Relaxed point defects in ZrPd8 (I4/mmm)

Each is one defect in a periodic cell, named by the atoms that it adds and removes. Nearby atoms may have rearranged, and its site needn't be the most stable one. Unless it was free, the lattice is the bulk crystal's, which may come from another functional.

One interstitial H atom (HPd16Zr2), relaxed in r2SCAN with the lattice free:
19
Lattice="-8.3816 0 -3.9728 12.5724 -4.2003 5.9592 8.3805 0 11.9207" pbc="T T T"
Pd -2.837 -0.002 0.009
Zr -0.056 -0.017 0.024
Pd 1.342 -1.4 2.003
Pd 4.144 -1.409 2.006
Pd 5.534 -2.802 3.981
Pd 8.33 -2.786 3.987
Zr -0.045 -0.017 3.965
Pd 2.736 -0.002 3.98
Pd 4.136 -1.409 5.956
Pd 6.938 -1.4 5.959
Pd 8.333 -2.786 7.948
Pd 11.128 -2.802 7.954
H 4.14 -1.48 7.955
Pd 9.744 -4.18 9.939
Pd 6.944 -1.394 9.95
Pd 9.717 -1.394 9.933
Pd 11.113 -2.812 11.929
Pd 13.93 -2.812 11.926
Pd 15.299 -4.18 13.917
